Relaxed structures: Cmcm YSi(001) on Pnma NiSi(001)

3 cells of YSi(001) on 4 of NiSi(001), with [3-10] along [1-20]; the film is strained by +3.8% and −2.9% in the plane and −0.6% along its normal. The learned potential PET-MAD placed the film on the substrate, for up to three pairs of terminations. DFT then relaxed up to 6 Å on each side of the interface, with the rest of the substrate held and the rest of the film rigid, and the same atoms of each slab alone.

The interface (40 Ni, 58 Si and 18 Y atoms), relaxed in r2SCAN+rVV10:
116
Lattice="6.657 5.109 0 -6.657 5.109 0 0 0 38.4" pbc="T T F"
Si -0.831 0.936 7.347
Si -4.159 6.045 7.347
Si -0.831 6.045 7.347
Si 2.498 6.045 7.347
Ni -2.497 2.421 7.763
Ni 0.832 2.421 7.763
Ni -2.497 7.531 7.763
Ni 0.832 7.531 7.763
Ni -5.824 5.022 8.426
Ni -2.496 5.022 8.426
Ni 0.833 5.022 8.426
Ni 4.161 5.022 8.426
Si -4.161 3.463 8.901
Si -0.832 3.463 8.901
Si 2.496 3.463 8.901
Si -0.832 8.572 8.901
Si 0.832 1.612 9.918
Si -2.496 6.721 9.918
Si 0.832 6.721 9.918
Si 4.161 6.721 9.918
Ni -4.161 5.133 10.473
Ni -0.833 5.133 10.473
Ni 2.496 5.133 10.473
Ni 5.825 5.133 10.473
Ni -0.832 2.599 11.134
Ni 2.496 2.599 11.134
Ni -0.832 7.708 11.134
Ni 2.496 7.708 11.134
Si -2.496 4.193 11.731
Si 0.833 4.193 11.731
Si 4.161 4.193 11.731
Si 0.833 9.302 11.731
Si -0.832 0.914 12.645
Si -4.161 6.023 12.645
Si -0.832 6.023 12.645
Si 2.496 6.023 12.645
Ni -2.496 2.513 13.234
Ni 0.832 2.513 13.234
Ni -2.496 7.622 13.234
Ni 0.832 7.622 13.234
Ni -5.825 5.068 13.916
Ni -2.496 5.068 13.916
Ni 0.832 5.068 13.916
Ni 4.161 5.068 13.916
Si -4.161 3.469 14.505
Si -0.832 3.469 14.505
Si 2.496 3.469 14.505
Si -0.832 8.578 14.505
Si 0.85 1.623 15.435
Si -2.453 6.732 15.441
Si 0.788 6.732 15.441
Si 4.142 6.732 15.435
Ni -4.126 5.145 16.032
Ni -0.832 5.11 15.967
Ni 2.461 5.145 16.032
Ni 5.824 5.155 16.064
Ni -0.832 2.555 16.717
Ni 2.53 2.567 16.662
Ni -0.832 7.745 16.687
Ni 2.461 7.676 16.662
Si -2.488 4.105 17.254
Si 0.823 4.105 17.254
Si 4.124 4.228 17.323
Si 0.868 9.337 17.323
Si -0.833 0.885 18.326
Si -3.989 5.901 18.275
Si 2.324 5.901 18.275
Si -0.833 6.681 18.634
Ni -2.847 2.409 18.839
Ni 1.181 2.409 18.838
Ni -2.78 7.726 18.869
Ni 1.115 7.726 18.869
Si -0.833 3.225 19.106
Ni -2.122 5.032 19.407
Ni 0.457 5.032 19.407
Ni -5.786 5.05 19.504
Ni 4.12 5.05 19.504
Si -3.869 3.859 20.203
Si 2.203 3.859 20.203
Si -0.833 8.662 20.305
Y -0.833 1.55 21.376
Si -0.833 4.567 21.41
Y -3.163 6.683 21.459
Y 1.497 6.684 21.459
Si -5.473 4.545 21.739
Si 3.807 4.545 21.739
Y -3.06 3.849 23.399
Y 1.393 3.849 23.399
Si -0.833 6.013 23.392
Si -5.292 6.089 23.513
Si 3.625 6.089 23.512
Y -0.833 8.895 23.532
Y -0.833 1.606 25.415
Si -5.257 4.504 25.4
Si -0.833 4.488 25.354
Si 3.59 4.504 25.399
Y -3.036 6.71 25.363
Y 1.369 6.709 25.363
Y -3.053 3.881 27.297
Y 1.385 3.881 27.297
Si -5.271 6.074 27.278
Si -0.833 6.074 27.278
Si 3.605 6.074 27.278
Y -0.834 8.989 27.297
Y -0.832 1.635 29.206
Si -5.271 4.543 29.215
Si -0.833 4.543 29.215
Si 3.605 4.543 29.215
Y -3.051 6.744 29.206
Y 1.387 6.744 29.206
Y -3.053 3.955 31.101
Y 1.385 3.955 31.101
Si -5.274 5.953 31.142
Si -0.836 5.953 31.142
Si 3.602 5.953 31.142
Y -0.834 9.064 31.101

The strained slab of Cmcm YSi(001) alone (18 Si and 18 Y atoms), relaxed in r2SCAN+rVV10:
36
Lattice="6.657 5.109 0 -6.657 5.109 0 0 0 23.04" pbc="T T F"
Y -0.833 1.444 6.722
Si -5.271 4.555 6.67
Si -0.833 4.555 6.67
Si 3.605 4.555 6.67
Y -3.052 6.553 6.722
Y 1.386 6.553 6.721
Y -3.052 3.761 8.627
Y 1.386 3.761 8.627
Si -5.271 5.932 8.614
Si -0.833 5.932 8.614
Si 3.605 5.932 8.614
Y -0.833 8.87 8.627
Y -0.833 1.52 10.529
Y -3.052 6.629 10.529
Y 1.386 6.629 10.529
Si -5.271 4.424 10.57
Si -0.833 4.424 10.57
Si 3.605 4.424 10.57
Y -3.052 3.808 12.476
Y 1.386 3.808 12.476
Si -5.271 6.002 12.456
Si -0.833 6.002 12.456
Si 3.605 6.002 12.456
Y -0.833 8.917 12.476
Y -0.831 1.562 14.384
Si -5.271 4.471 14.393
Si -0.833 4.471 14.393
Si 3.606 4.471 14.393
Y -3.05 6.671 14.384
Y 1.388 6.671 14.384
Y -3.053 3.882 16.279
Y 1.385 3.882 16.279
Si -5.274 5.88 16.32
Si -0.836 5.88 16.32
Si 3.602 5.881 16.32
Y -0.834 8.991 16.279
